Relaxed structures from a DFT study of these cases:
- an O vacancy with added 2 F near the interface of amorphous HfO2 on amorphous InGaZn4O7
- an O vacancy near the interface of amorphous HfO2 on amorphous InGaZn4O7

They can include metastable forms and reference structures, such as a clean host or a free molecule. Learned potentials proposed many of the starting structures, and made any amorphous part.

A periodic cell (F2Ga11Hf40In11O156Zn44), relaxed in r2SCAN:
264
Lattice="11 0 0 0 11 0 0 0 26.5684" pbc="T T T"
O 4.377 8.591 0.145
O 10.951 7.091 0.544
O 2.948 6.442 0.669
In 1.468 2.477 0.857
O 6.76 8.928 0.92
O 9.712 9.463 0.875
Zn 7.338 7.067 1.1
Zn 0.15 10.751 1.051
O 6.173 5.507 1.316
Zn 5.897 1.748 1.428
O 1.273 4.438 1.49
Zn 2.857 8.327 1.473
O 1.861 9.929 1.464
O 5.167 10.936 1.53
In 7.979 10.462 1.595
O 10.857 1.525 2.036
Zn 4.422 5.965 1.979
Zn 3.322 0.018 2.152
Zn 10.167 7.895 2.173
O 7.788 1.383 2.336
O 2.624 1.817 2.481
Zn 5.528 9.084 2.518
O 5.385 3.189 2.576
O 8.899 4.046 2.645
Zn 6.92 4.295 2.674
Ga 9.296 2.284 2.803
O 8.431 7.205 2.757
O 4.221 7.746 2.888
Zn 1.465 5.102 3.252
O 3.447 5.348 3.6
O 0.113 6.455 3.646
O 7.042 9.898 3.592
Zn 0.985 1.77 3.717
In 3.741 3.154 3.762
O 10.253 9.122 3.923
O 3.981 10.535 4.006
In 9.049 5.637 4.06
Zn 5.78 0.175 4.396
O 9.954 1.791 4.544
O 1.719 3.442 4.485
Zn 8.221 8.649 4.464
O 7.101 4.804 4.597
Ga 3.574 6.977 4.62
O 2.172 8.331 4.564
Ga 0.398 7.9 4.767
Zn 10.147 10.858 4.819
O 5.04 2 5.041
O 1.268 0.262 5.101
Ga 2.731 9.998 5.17
Zn 6.414 3.275 5.467
O 8.257 7.112 5.62
O 5.022 7.339 5.711
O 10.053 4.853 5.802
Zn 1.07 4.611 5.968
Zn 6.491 6.084 6.022
Zn 9.567 2.975 6.144
O 2.379 6.075 6.157
O 8.919 10.216 6.191
O 5.992 10.777 6.394
Ga 1.189 1.344 6.637
O 0.088 7.845 6.583
O 7.772 2.315 6.712
Zn 4.698 1.273 6.796
O 5.346 4.461 6.817
Zn 5.305 8.916 6.807
Ga 7.698 0.391 6.92
O 3.241 9.463 6.904
O 0.457 2.972 7.032
In 9.448 6.421 7.2
O 2.857 1.119 7.388
Zn 3.715 5.312 7.402
Zn 2.018 7.672 7.512
Zn 10.311 9.431 7.507
O 0.042 0.286 7.645
O 7.596 5.505 7.963
In 6.511 3.673 8.419
O 6.279 8.362 8.414
O 5.209 2.003 8.54
Ga 2.634 10.473 8.483
O 7.703 0.196 8.736
O 2.627 4.232 8.741
O 10.639 5.547 8.71
O 3.486 6.949 8.711
O 1.362 9.116 8.819
Zn 0.54 3.864 8.881
O 9.436 8.101 8.909
Zn 3.241 2.418 9.188
Ga 0.118 0.984 9.353
Zn 5.798 0.505 9.608
In 6.685 6.527 9.552
O 4.159 10.3 9.635
O 10.128 2.483 9.711
Zn 4.564 8.368 9.655
O 1.928 0.782 9.771
In 7.779 9.355 9.868
O 5.298 4.979 10.014
Ga 10.043 6.569 10.086
Zn 8.339 1.49 10.286
In 3.221 5.591 10.342
O 7.266 3.171 10.406
O 10.1 10.87 10.377
In 0.182 9.137 10.575
F 1.354 3.203 10.661
O 8.402 6.147 10.857
O 6.307 8.104 10.923
O 7.006 0.074 11.107
O 3.969 2.224 11.056
O 0.467 7.12 11.125
Zn 5.5 3.435 11.359
In 3.341 0.157 11.544
Zn 8.363 4.324 11.536
O 3.822 7.407 11.476
O 9.051 8.876 11.547
Zn 10.719 2.507 11.7
F 10.393 4.542 11.704
O 1.644 9.909 11.994
O 2.409 4.994 12.21
Zn 2.217 8.068 12.2
Zn 9.279 10.699 12.243
O 9.035 1.655 12.304
Zn 2.588 2.922 12.314
Zn 8.273 7.424 12.541
Ga 5.235 8.103 12.531
O 4.762 9.887 12.566
Zn 0.558 5.699 12.941
Zn 6.407 10.911 12.942
O 0.976 1.881 13.026
O 5.137 4.077 13.187
O 6.518 7.071 13.412
O 3.698 0.998 13.497
O 8.21 4.189 13.481
O 1.452 7.312 13.744
O 6.534 1.71 13.815
Zn 3.509 5.092 13.824
O 9.616 6.718 13.815
Zn 1.03 10.983 13.764
Ga 8.268 2.367 13.867
O 10.207 10.073 13.858
Zn 6.506 5.13 13.952
O 7.172 9.643 14.249
Zn 10.743 8.229 14.307
O 2.899 3.258 14.354
O 10.954 4.395 14.549
O 4.488 8.249 14.623
Zn 4.082 10.335 14.59
Hf 4.769 2.289 14.673
O 2.184 9.848 14.947
Hf 1.08 2.78 14.984
O 9.324 1.6 15.171
Hf 9.3 5.324 15.308
Hf 2.573 7.809 15.438
Hf 8.742 10.382 15.356
O 3.054 5.845 15.529
Hf 6.506 7.891 15.503
O 7.277 5.945 15.578
O 0.932 0.964 15.687
O 4.763 0.763 16.033
O 5.046 3.846 16.035
O 0.628 7.987 16.129
O 8.465 8.382 16.076
O 8.207 3.804 16.178
O 7.541 0.512 16.528
O 10.233 10.039 16.619
O 1.827 3.381 16.805
Hf 1.297 10.352 16.897
O 5.394 6.628 16.99
O 5.845 9.164 16.953
O 9.822 6.065 17.098
Hf 8.748 2.116 17.204
Hf 3.37 4.687 17.194
O 2.895 8.817 17.215
Hf 6.602 4.745 17.346
Hf 10.089 8.07 17.45
Hf 5.85 0.122 17.655
O 10.246 3.553 18.037
O 1.976 0.742 18.12
Hf 4.488 7.965 18.186
O 10.164 1.064 18.289
O 7.242 2.893 18.293
O 3.009 6.291 18.392
Hf 0.91 2.341 18.503
O 4.907 4.303 18.516
O 0.318 9.418 18.643
O 7.684 5.825 18.711
O 8.733 8.683 18.9
O 7.499 0.313 18.993
O 4.762 9.907 18.968
O 5.097 1.518 19.21
O 2.326 3.843 19.206
Hf 9.56 5.134 19.178
O 0.283 6.859 19.316
Hf 9.359 10.624 19.557
O 5.625 7.439 19.835
Hf 4.194 3.251 20.097
Hf 1.827 5.694 20.126
Hf 7.206 2.001 20.303
Hf 7.656 7.715 20.303
O 8.648 3.642 20.357
Hf 1.056 8.789 20.381
O 0.63 2.021 20.509
O 2.391 10.325 20.565
Hf 4.353 10.984 20.558
O 10.934 4.684 20.731
O 2.71 7.582 20.709
O 8.978 1.132 20.839
O 8.962 6.411 20.933
O 5.901 3.424 21.112
O 10.869 10.357 21.053
O 3.333 1.686 21.184
O 3.572 5.005 21.21
O 8.349 9.522 21.276
O 6.162 0.526 21.425
Hf 10.005 2.75 21.566
Hf 4.685 7.374 21.68
Hf 1.577 0.734 21.839
O 4.694 9.45 21.894
O 10.947 7.98 22.05
O 6.699 7.998 22.166
O 1.39 5.912 22.328
Hf 10.198 5.902 22.483
O 5.757 5.883 22.641
O 7.859 2.537 22.668
Hf 6.574 10.051 22.725
Hf 9.884 9.863 22.85
O 10.832 1.155 22.941
O 1.73 3.228 22.957
Hf 6.543 4.061 22.982
O 1.612 9.718 23.003
O 10.297 3.941 23.202
Hf 2.946 4.659 23.155
O 8.272 5.477 23.445
O 3.574 7.254 23.377
Hf 1.547 7.702 23.439
O 4.623 3.47 23.637
O 8.278 10.88 23.559
O 2.361 0.974 23.787
O 8.838 8.249 23.771
Hf 7.099 7.072 24.095
O 5.723 0.576 24.224
Hf 0.533 2.454 24.494
O 10.96 6.718 24.46
O 6.05 8.879 24.512
Hf 7.75 1.491 24.668
O 10.764 9.675 24.748
Hf 4.057 1.865 24.854
Zn 9.135 4.129 24.899
O 2.455 5.645 24.875
O 7.182 3.563 24.978
Hf 1.833 10.412 25.008
O 9.54 2.078 25.109
O 5.594 6.097 25.257
O 2.142 8.392 25.269
Hf 3.898 7.133 25.487
O 2.394 2.892 25.594
Hf 9.853 8.079 25.635
O 10.977 4.092 25.736
O 3.66 0.007 25.767
O 8.186 6.988 25.904
O 0.81 0.864 26.056
Hf 5.549 10.155 26.076
O 7.28 0.361 26.324
Zn 5.901 4.375 26.266
O 5.117 2.569 26.375
Hf 1.093 5.611 26.424

A periodic cell (F2Ga11Hf40In11O156Zn44), relaxed in r2SCAN:
264
Lattice="11 0 0 0 11 0 0 0 26.5684" pbc="T T T"
O 4.386 8.614 0.133
O 10.949 7.117 0.556
O 2.952 6.466 0.659
In 1.438 2.525 0.853
O 6.761 8.964 0.914
O 9.7 9.491 0.876
Zn 0.126 10.79 1.046
Zn 7.322 7.103 1.108
O 6.155 5.545 1.323
Zn 5.877 1.801 1.444
Zn 2.852 8.363 1.437
O 1.86 9.97 1.389
O 1.276 4.487 1.485
O 5.165 10.981 1.511
In 7.973 10.509 1.59
O 10.825 1.569 2.028
Zn 4.404 5.999 1.99
Zn 3.308 0.063 2.114
Zn 10.158 7.923 2.179
O 7.766 1.444 2.314
O 2.593 1.85 2.476
Zn 5.514 9.141 2.498
O 5.349 3.249 2.586
O 8.871 4.121 2.668
Zn 6.891 4.355 2.705
Ga 9.268 2.357 2.785
O 8.411 7.254 2.769
O 4.213 7.8 2.873
Zn 1.442 5.179 3.236
O 3.418 5.425 3.639
O 7.03 9.955 3.571
Zn 0.953 1.823 3.72
O 0.091 6.516 3.66
In 3.694 3.203 3.755
O 10.251 9.186 3.893
O 3.965 10.575 3.962
In 9.011 5.707 4.108
Zn 5.761 0.237 4.366
O 1.675 3.511 4.443
Zn 8.195 8.688 4.43
O 9.922 1.875 4.524
O 7.064 4.854 4.629
Ga 3.596 7.067 4.607
O 2.176 8.367 4.602
Zn 10.126 10.936 4.737
Ga 0.389 7.969 4.771
O 4.982 2.044 5.043
O 1.247 0.312 5.117
Ga 2.731 10.057 5.161
Zn 6.319 3.345 5.486
O 8.23 7.197 5.635
O 5.017 7.368 5.724
Zn 0.998 4.659 5.919
O 9.999 4.954 5.858
Zn 9.514 3.064 6.119
Zn 6.499 6.132 6.094
O 8.911 10.386 6.136
O 2.295 6.045 6.319
O 6.027 10.842 6.351
O 0 7.95 6.552
Ga 1.147 1.367 6.674
Zn 5.367 8.987 6.73
Zn 4.617 1.228 6.766
O 7.741 2.409 6.753
O 3.415 9.673 6.844
Ga 7.685 0.491 6.938
O 5.343 4.493 6.891
O 0.389 3.004 6.968
In 9.437 6.576 7.273
O 2.801 1.197 7.443
Zn 10.201 9.567 7.428
Zn 3.69 5.286 7.466
O 0.076 0.319 7.757
Zn 1.617 7.283 7.826
O 7.612 5.546 7.92
O 6.346 8.308 8.322
In 6.571 3.614 8.415
O 5.218 1.968 8.488
Ga 2.676 10.344 8.454
O 0.096 5.908 8.584
Zn 0.68 3.979 8.702
O 7.692 0.218 8.751
O 9.393 8.35 8.802
O 1.404 9 8.821
O 2.672 4.138 8.875
O 3.441 6.848 8.889
Zn 3.279 2.306 9.179
Zn 4.623 8.278 9.403
Ga 0.339 0.905 9.488
Zn 5.732 0.476 9.568
F 9.407 4.274 9.55
In 6.757 6.441 9.582
O 4.231 10.161 9.583
O 2.117 0.574 9.834
In 7.685 9.302 9.811
O 0.297 2.62 10.011
O 5.393 4.878 10.052
Ga 10.218 5.918 10.253
Zn 8.203 1.263 10.446
O 7.234 2.973 10.404
In 10.948 8.928 10.387
O 10.123 10.932 10.415
In 3.326 5.44 10.466
O 6.07 7.971 10.829
O 8.447 6.156 10.922
O 3.986 2.104 11.037
O 6.855 10.935 11.099
O 0.416 7.012 11.17
Zn 5.515 3.288 11.375
Zn 8.296 4.233 11.45
O 8.949 8.9 11.519
In 3.348 10.941 11.522
Zn 10.764 2.485 11.82
F 10.463 4.55 11.782
O 1.569 9.738 11.926
O 2.244 4.615 12.115
O 3.743 6.852 12.098
Zn 2.112 7.92 12.141
O 9.062 1.617 12.273
Zn 9.426 10.64 12.27
Zn 2.691 2.666 12.391
Ga 5.201 7.927 12.531
Zn 8.359 7.386 12.558
O 4.706 9.697 12.59
O 1.027 1.77 13.041
Zn 6.36 10.78 12.961
Zn 0.625 5.568 13.106
O 5.144 4.017 13.167
O 8.209 4.126 13.415
O 6.577 7.048 13.411
O 3.751 0.911 13.45
Zn 3.495 5.108 13.632
Zn 1.072 10.849 13.728
O 6.547 1.633 13.774
O 1.446 7.208 13.798
Ga 8.265 2.318 13.861
Zn 6.522 5.097 13.91
O 9.628 6.668 13.866
O 10.227 9.992 13.892
O 7.17 9.605 14.295
O 2.949 3.184 14.385
Zn 10.779 8.157 14.364
O 10.948 4.288 14.578
Zn 4.1 10.262 14.621
Hf 4.806 2.236 14.677
O 4.535 8.224 14.765
O 2.2 9.758 14.929
Hf 1.133 2.706 15.011
O 9.328 1.533 15.147
Hf 9.299 5.272 15.326
O 3.102 5.76 15.44
Hf 8.756 10.327 15.381
Hf 2.616 7.732 15.459
Hf 6.522 7.847 15.529
O 7.28 5.887 15.572
O 0.97 0.888 15.672
O 4.785 0.696 16.026
O 5.097 3.768 16.034
O 8.205 3.738 16.147
O 8.493 8.333 16.097
O 0.673 7.95 16.183
O 7.559 0.471 16.546
O 10.258 9.994 16.639
O 1.848 3.333 16.817
Hf 1.324 10.291 16.903
O 5.399 6.57 17.008
O 5.912 9.105 17.028
Hf 3.4 4.648 17.133
O 9.836 6.02 17.093
Hf 8.759 2.077 17.2
O 2.926 8.797 17.222
Hf 6.611 4.705 17.346
Hf 10.117 8.025 17.479
Hf 5.866 0.077 17.674
O 10.257 3.519 18.033
O 1.973 0.704 18.126
Hf 4.503 7.933 18.198
O 10.168 1.034 18.296
O 7.266 2.862 18.296
O 2.993 6.244 18.322
Hf 0.918 2.306 18.52
O 4.907 4.273 18.5
O 7.702 5.79 18.7
O 0.344 9.389 18.665
O 8.758 8.666 18.916
O 7.502 0.283 19.013
O 4.75 9.887 18.98
O 5.107 1.5 19.212
O 2.324 3.811 19.221
Hf 9.573 5.106 19.174
O 0.27 6.821 19.292
Hf 9.369 10.606 19.571
O 5.649 7.416 19.841
Hf 4.196 3.238 20.091
Hf 1.839 5.676 20.09
Hf 7.214 1.988 20.308
Hf 7.671 7.707 20.313
O 8.658 3.627 20.36
Hf 1.081 8.786 20.398
O 0.631 2.001 20.521
O 2.749 7.569 20.633
O 2.402 10.316 20.591
Hf 4.362 10.979 20.566
O 10.946 4.67 20.737
O 8.985 1.12 20.847
O 8.972 6.394 20.931
O 5.908 3.419 21.106
O 10.882 10.351 21.065
O 3.339 1.677 21.19
O 3.576 5.001 21.196
O 8.358 9.514 21.288
O 6.169 0.523 21.435
Hf 10.009 2.742 21.575
Hf 4.692 7.375 21.678
Hf 1.585 0.729 21.857
O 4.711 9.444 21.894
O 10.954 7.979 22.061
O 6.71 7.989 22.171
O 1.404 5.931 22.315
Hf 10.215 5.895 22.472
O 5.748 5.882 22.647
O 7.866 2.542 22.667
Hf 6.591 10.044 22.727
Hf 9.895 9.871 22.863
O 10.835 1.154 22.952
O 1.736 3.236 22.953
Hf 6.544 4.065 22.976
O 1.615 9.72 23.028
Hf 2.95 4.668 23.143
O 10.305 3.944 23.207
O 8.278 5.487 23.442
O 3.572 7.287 23.37
Hf 1.54 7.703 23.468
O 4.624 3.476 23.63
O 8.286 10.892 23.557
O 2.353 0.985 23.806
O 8.838 8.267 23.787
Hf 7.108 7.075 24.101
O 5.726 0.589 24.23
Hf 0.539 2.465 24.495
O 10.956 6.719 24.48
O 6.055 8.887 24.509
Hf 7.756 1.506 24.661
O 10.766 9.686 24.763
Hf 4.056 1.885 24.861
Zn 9.139 4.142 24.901
O 2.455 5.671 24.856
O 7.181 3.577 24.975
Hf 1.835 10.423 25.041
O 9.542 2.098 25.111
O 5.598 6.109 25.258
O 2.136 8.396 25.293
Hf 3.91 7.154 25.478
O 2.397 2.913 25.596
O 10.986 4.103 25.748
Hf 9.843 8.098 25.651
O 3.666 0.028 25.771
O 8.182 6.997 25.916
O 0.804 0.893 26.058
Hf 5.56 10.181 26.064
O 7.295 0.375 26.311
Zn 5.907 4.399 26.272
O 5.116 2.598 26.379
Hf 1.091 5.647 26.408

A periodic cell (F2Ga11Hf40In11O156Zn44, charge +2), relaxed in r2SCAN:
264
Lattice="11 0 0 0 11 0 0 0 26.5684" pbc="T T T"
O 4.399 8.6 0.126
O 10.946 7.106 0.564
O 2.95 6.457 0.663
In 1.435 2.516 0.857
O 9.697 9.471 0.905
O 6.744 8.927 0.953
Zn 0.116 10.781 1.045
Zn 7.341 7.08 1.132
O 6.172 5.523 1.321
O 1.886 9.975 1.278
Zn 5.918 1.767 1.445
O 1.264 4.471 1.488
Zn 2.86 8.354 1.45
O 5.186 10.956 1.513
In 7.971 10.468 1.632
O 10.834 1.547 2.035
Zn 4.41 5.983 1.982
Zn 3.317 0.048 2.092
Zn 10.143 7.895 2.201
O 7.775 1.412 2.325
O 2.616 1.835 2.46
Zn 5.506 9.102 2.55
O 5.38 3.227 2.559
O 8.88 4.088 2.683
Zn 6.915 4.337 2.705
Ga 9.278 2.322 2.809
O 8.402 7.217 2.791
O 4.197 7.766 2.873
Zn 1.448 5.133 3.25
O 3.442 5.364 3.594
O 7.02 9.916 3.597
Zn 0.972 1.803 3.712
In 3.716 3.178 3.75
O 0.088 6.47 3.659
O 10.239 9.133 3.929
O 3.959 10.541 3.952
In 9.041 5.675 4.127
Zn 5.745 0.193 4.393
O 9.94 1.833 4.54
O 1.698 3.476 4.465
O 2.159 8.342 4.535
Zn 8.199 8.705 4.544
O 7.076 4.837 4.611
Ga 3.559 6.987 4.629
Ga 0.389 7.913 4.781
Zn 10.143 10.897 4.761
O 5.016 2.029 5.02
O 1.257 0.274 5.064
Ga 2.722 10.008 5.143
Zn 6.388 3.299 5.48
O 8.24 7.141 5.676
O 5.025 7.361 5.69
O 10.034 4.908 5.876
Zn 1.042 4.636 5.957
Zn 6.49 6.113 6.063
O 8.844 10.278 6.087
Zn 9.55 3.013 6.151
O 2.369 6.091 6.153
O 5.951 10.799 6.379
Ga 1.171 1.325 6.62
O 0.076 7.874 6.591
O 7.745 2.356 6.708
Zn 4.665 1.292 6.779
O 5.349 4.5 6.823
Zn 5.276 8.926 6.816
Ga 7.65 0.435 6.896
O 3.233 9.469 6.875
O 0.446 2.959 6.997
In 9.446 6.498 7.322
O 2.838 1.108 7.365
Zn 3.698 5.316 7.406
Zn 10.167 9.482 7.396
Zn 2.009 7.684 7.515
O 0.037 0.249 7.624
O 7.59 5.519 7.992
In 6.505 3.674 8.424
O 6.24 8.353 8.424
O 5.182 2.018 8.525
Ga 2.632 10.464 8.473
O 7.676 0.217 8.704
O 2.628 4.215 8.742
O 3.489 6.921 8.705
Zn 0.574 3.797 8.828
O 10.63 5.487 8.773
O 9.401 8.283 8.802
O 1.446 9.07 8.864
Zn 3.231 2.4 9.187
Ga 0.115 0.922 9.345
Zn 5.776 0.514 9.592
In 6.676 6.518 9.581
O 4.156 10.298 9.631
O 1.928 0.8 9.745
O 10.144 2.444 9.705
Zn 4.532 8.357 9.654
In 7.749 9.352 9.833
O 5.296 4.958 10.039
Zn 8.346 1.442 10.267
In 3.22 5.585 10.349
O 7.238 3.108 10.397
Ga 10.166 6.075 10.402
In 10.995 8.959 10.378
O 10.086 10.83 10.366
F 1.33 3.245 10.683
O 8.386 6.067 10.905
O 6.296 8.079 10.943
O 6.987 0.048 11.075
O 3.948 2.177 11.065
O 0.504 7.054 11.146
Zn 5.466 3.39 11.35
In 3.286 0.11 11.522
O 3.775 7.415 11.476
O 9.019 8.84 11.533
Zn 8.222 4.243 11.595
Zn 10.722 2.441 11.669
F 10.39 4.577 11.692
O 1.558 9.912 11.947
Zn 2.121 8.087 12.134
O 2.453 4.958 12.237
Zn 9.35 10.651 12.227
O 9.038 1.62 12.297
Zn 2.583 2.895 12.309
Zn 8.236 7.415 12.548
Ga 5.2 8.067 12.53
O 4.76 9.873 12.569
Zn 6.442 10.861 12.913
O 0.971 1.863 13.021
Zn 0.699 5.611 13.081
O 5.171 4.021 13.196
O 6.478 7.032 13.426
O 3.677 0.947 13.509
O 8.22 4.141 13.514
O 1.458 7.308 13.742
Zn 1.039 10.932 13.724
O 6.545 1.65 13.819
Zn 3.574 5.039 13.842
O 9.573 6.707 13.839
Ga 8.278 2.31 13.872
O 10.201 10.048 13.878
Zn 6.51 5.097 13.987
Zn 10.733 8.197 14.284
O 7.172 9.603 14.252
O 2.917 3.203 14.351
O 10.986 4.383 14.546
O 4.485 8.253 14.634
Zn 4.089 10.29 14.553
Hf 4.79 2.248 14.683
O 2.192 9.819 14.931
Hf 1.09 2.737 14.986
O 9.348 1.588 15.185
Hf 9.307 5.304 15.311
Hf 2.571 7.784 15.433
Hf 8.74 10.355 15.363
O 3.058 5.815 15.516
Hf 6.516 7.874 15.505
O 7.29 5.929 15.594
O 0.948 0.918 15.668
O 4.762 0.718 16.025
O 5.062 3.817 16.032
O 0.625 7.994 16.125
O 8.464 8.371 16.099
O 8.217 3.793 16.2
O 7.534 0.507 16.516
O 10.224 10.036 16.645
O 1.836 3.351 16.802
Hf 1.302 10.319 16.889
O 5.388 6.6 16.99
O 5.851 9.137 16.963
O 9.835 6.044 17.102
Hf 8.751 2.095 17.205
Hf 3.38 4.664 17.191
O 2.895 8.794 17.212
Hf 6.612 4.738 17.356
Hf 10.092 8.049 17.455
Hf 5.85 0.093 17.651
O 1.973 0.714 18.118
O 10.257 3.53 18.054
Hf 4.488 7.948 18.183
O 10.17 1.05 18.304
O 7.248 2.882 18.299
O 3.003 6.267 18.385
Hf 0.923 2.32 18.513
O 4.913 4.285 18.517
O 0.327 9.395 18.648
O 7.699 5.829 18.732
O 8.749 8.661 18.918
O 7.511 0.295 18.981
O 4.759 9.889 18.973
O 5.105 1.502 19.212
O 2.336 3.821 19.21
Hf 9.58 5.118 19.184
O 0.281 6.831 19.323
Hf 9.364 10.6 19.564
O 5.63 7.415 19.832
Hf 4.197 3.233 20.097
Hf 1.841 5.682 20.117
Hf 7.21 1.989 20.271
Hf 7.663 7.669 20.289
O 8.65 3.631 20.367
Hf 1.067 8.779 20.379
O 0.639 2 20.521
O 2.403 10.307 20.597
Hf 4.366 10.97 20.565
O 10.947 4.666 20.743
O 2.724 7.57 20.703
O 8.976 1.126 20.838
O 8.967 6.38 20.966
O 5.912 3.397 21.117
O 10.878 10.345 21.06
O 3.344 1.67 21.196
O 3.59 4.997 21.211
O 8.355 9.514 21.29
O 6.183 0.516 21.422
Hf 10.013 2.737 21.566
Hf 4.699 7.366 21.673
Hf 1.587 0.723 21.857
O 4.724 9.433 21.896
O 10.967 7.969 22.057
O 6.722 7.968 22.157
O 1.403 5.906 22.333
Hf 10.229 5.9 22.488
O 5.795 5.869 22.64
O 7.898 2.536 22.708
Hf 6.631 10.021 22.683
Hf 9.928 9.845 22.869
O 10.839 1.154 22.96
O 1.752 3.22 22.965
Hf 6.537 4.04 22.967
O 1.574 9.729 23.048
O 10.33 3.931 23.206
Hf 2.961 4.669 23.155
O 3.592 7.233 23.375
Hf 1.567 7.7 23.448
O 8.3 5.442 23.508
O 4.635 3.472 23.639
O 8.309 10.864 23.569
O 2.373 0.967 23.814
O 8.869 8.223 23.771
Hf 7.116 7.074 24.104
O 5.749 0.607 24.237
Hf 0.559 2.456 24.496
O 10.986 6.724 24.482
O 6.093 8.889 24.497
Hf 7.747 1.45 24.671
Hf 4.06 1.865 24.845
O 10.76 9.689 24.798
Zn 9.135 4.095 24.866
O 2.468 5.64 24.877
O 7.175 3.536 24.995
O 9.534 2.127 25.128
Hf 1.839 10.41 25.072
O 5.613 6.094 25.259
O 2.164 8.385 25.272
Hf 3.909 7.124 25.488
O 2.426 2.89 25.61
O 0.001 4.09 25.735
Hf 9.858 8.087 25.659
O 3.692 0.026 25.771
O 8.166 7.027 25.931
O 0.791 0.9 26.051
Hf 5.57 10.159 26.058
O 7.315 0.327 26.326
Zn 5.922 4.4 26.273
O 5.172 2.591 26.383
Hf 1.091 5.636 26.418
